Relaxed surfaces of CaS2Sn2 (P-3m1)

Miller indices refer to the conventional cell with roughly a = 4.5 Å, c = 8.3 Å. A slab's termination, or an adsorbate's site, needn't be the most stable one. Unless it was free, the lattice is the bulk crystal's, which may come from another functional.

A (01-11) slab (8 Ca, 16 S and 16 Sn atoms), relaxed in r2SCAN+rVV10:
40
Lattice="9.0498 0 0 -2.2625 9.1997 0 0 0 26.9273" pbc="T T F"
Sn 2.269 3.686 6.997
S 0.026 7.78 7.811
S 4.5 7.845 7.881
Sn 6.77 4.311 8.199
Sn 0.309 5.422 8.275
Sn 4.195 5.475 8.291
Ca 0.054 0.112 8.562
Ca 4.473 0.166 8.554
S 2.252 1.988 8.831
S 6.789 1.99 8.824
Sn 0.018 5.588 11.115
Sn 4.54 5.584 11.13
S 0.012 0.076 11.292
S 4.52 0.071 11.293
Ca 2.268 1.808 11.729
Ca 6.788 1.746 11.778
Sn 6.805 6.97 12.048
Sn 2.276 6.971 12.059
S -0.009 3.454 12.275
S 4.541 3.453 12.295
S 2.26 1.545 14.598
S 6.811 1.544 14.617
Sn 2.263 7.226 14.834
Sn 6.784 7.227 14.844
Ca 0.014 3.252 15.115
Ca 4.533 3.19 15.164
S 2.282 4.926 15.6
S 6.789 4.922 15.6
Sn -0.001 8.614 15.762
Sn 4.521 8.609 15.777
S 0.012 3.007 18.068
S 4.549 3.01 18.061
Ca 2.329 4.831 18.338
Ca 6.747 4.886 18.33
Sn 0.344 8.723 18.602
Sn 4.23 8.775 18.617
Sn 0.032 0.687 18.694
S 0.039 6.352 19.011
S 4.513 6.417 19.082
Sn 4.532 1.311 19.895

A (01-12) slab (6 Ca, 12 S and 12 Sn atoms), relaxed in r2SCAN+rVV10:
30
Lattice="4.5249 0 0 0 11.4326 0 0 0 31.8206" pbc="T T F"
Sn 0 3.672 7.872
S 2.262 2.531 8.968
S 2.262 9.959 8.968
Ca 0 0.101 9.3
Sn 0 6.069 9.669
Sn 2.262 7.759 10.092
S 0 1.109 11.81
Ca 2.262 2.968 11.822
S 0 4.769 11.761
Sn 2.262 8.869 12.696
Sn 0 10.487 13.151
S 2.262 3.654 14.541
Ca 0 5.473 14.528
S 2.262 7.268 14.522
Sn 0 0.191 15.715
Sn 2.262 1.809 16.105
S 0 6.164 17.298
Ca 2.262 7.959 17.293
S 0 9.778 17.28
Sn 2.262 2.945 18.67
Sn 0 4.563 19.125
S 2.262 0.89 20.011
Ca 0 10.464 19.999
S 2.262 8.663 20.06
Sn 0 5.673 21.729
Sn 2.262 7.363 22.152
Ca 2.262 1.898 22.521
S 0 3.473 22.852
S 0 10.901 22.853
Sn 2.262 9.76 23.949

A (10-10) slab (8 Ca, 16 S and 16 Sn atoms), relaxed in r2SCAN+rVV10:
40
Lattice="8.3234 0 0 0 9.0498 0 0 0 29.3886" pbc="T T F"
Sn 4.827 4.213 6.981
Sn 4.863 1.268 7.815
S 7.019 0.282 7.979
S 7.025 4.587 8.013
Ca 8.094 6.874 9.224
Ca 8.257 2.457 9.299
Sn 3.771 4.411 9.73
Sn 3.703 8.941 9.997
S 1.291 0.081 10.224
S 1.371 4.69 10.262
Sn 4.599 6.607 11.288
Sn 4.571 2.247 11.37
S 6.978 2.297 11.731
S 6.977 6.827 11.71
Ca 0.009 0.034 12.819
Ca 0.044 4.557 12.815
Sn 3.692 2.236 14.031
S 1.286 2.274 14.024
S 1.29 6.818 14.015
Sn 3.697 6.796 13.956
Sn 4.619 4.538 15.323
S 7.025 4.499 15.331
S 7.021 9.005 15.34
Sn 4.614 9.027 15.398
Ca 8.267 2.216 16.539
Ca 8.302 6.739 16.535
S 1.333 4.476 17.624
S 1.335 8.997 17.644
Sn 3.74 4.527 17.984
Sn 3.712 0.167 18.067
S 6.94 2.084 19.092
S 7.02 6.692 19.131
Sn 4.608 6.882 19.357
Sn 4.54 2.362 19.624
Ca 0.054 4.316 20.056
Ca 0.217 8.949 20.13
S 1.286 2.187 21.341
S 1.292 6.492 21.375
Sn 3.448 5.506 21.539
Sn 3.484 2.561 22.373

A (11-22) slab (6 Ca, 12 S and 12 Sn atoms), relaxed in r2SCAN+rVV10:
30
Lattice="7.8374 0 0 0 9.4738 0 0 0 26.1836" pbc="T T F"
Sn 2.029 2.126 7.226
S 1.783 4.443 7.877
Sn 4.585 1.627 8.56
Ca 4.067 5.717 8.76
S 6.461 7.099 8.859
Sn 6.577 9.365 9.712
S 5.383 3.563 9.794
Sn 1.487 0.891 9.988
Ca 0.118 5.007 10.153
S 2.585 6.214 10.953
S 1.398 2.816 11.487
Sn 2.601 8.477 11.849
Ca 3.929 4.014 12.281
Sn 5.29 9.238 12.259
S 6.503 5.23 12.66
S 5.253 1.831 13.523
Ca 7.828 3.047 13.903
Sn 6.466 7.297 13.924
Sn 1.317 8.058 14.335
S 2.521 4.245 14.697
S 1.334 0.847 15.231
Ca 3.801 2.054 16.03
Sn 2.432 6.17 16.195
S 6.373 3.498 16.389
Sn 5.179 7.17 16.471
S 5.295 9.436 17.325
Ca 7.689 1.344 17.424
Sn 7.171 5.434 17.624
S 2.136 2.618 18.307
Sn 1.89 4.935 18.958
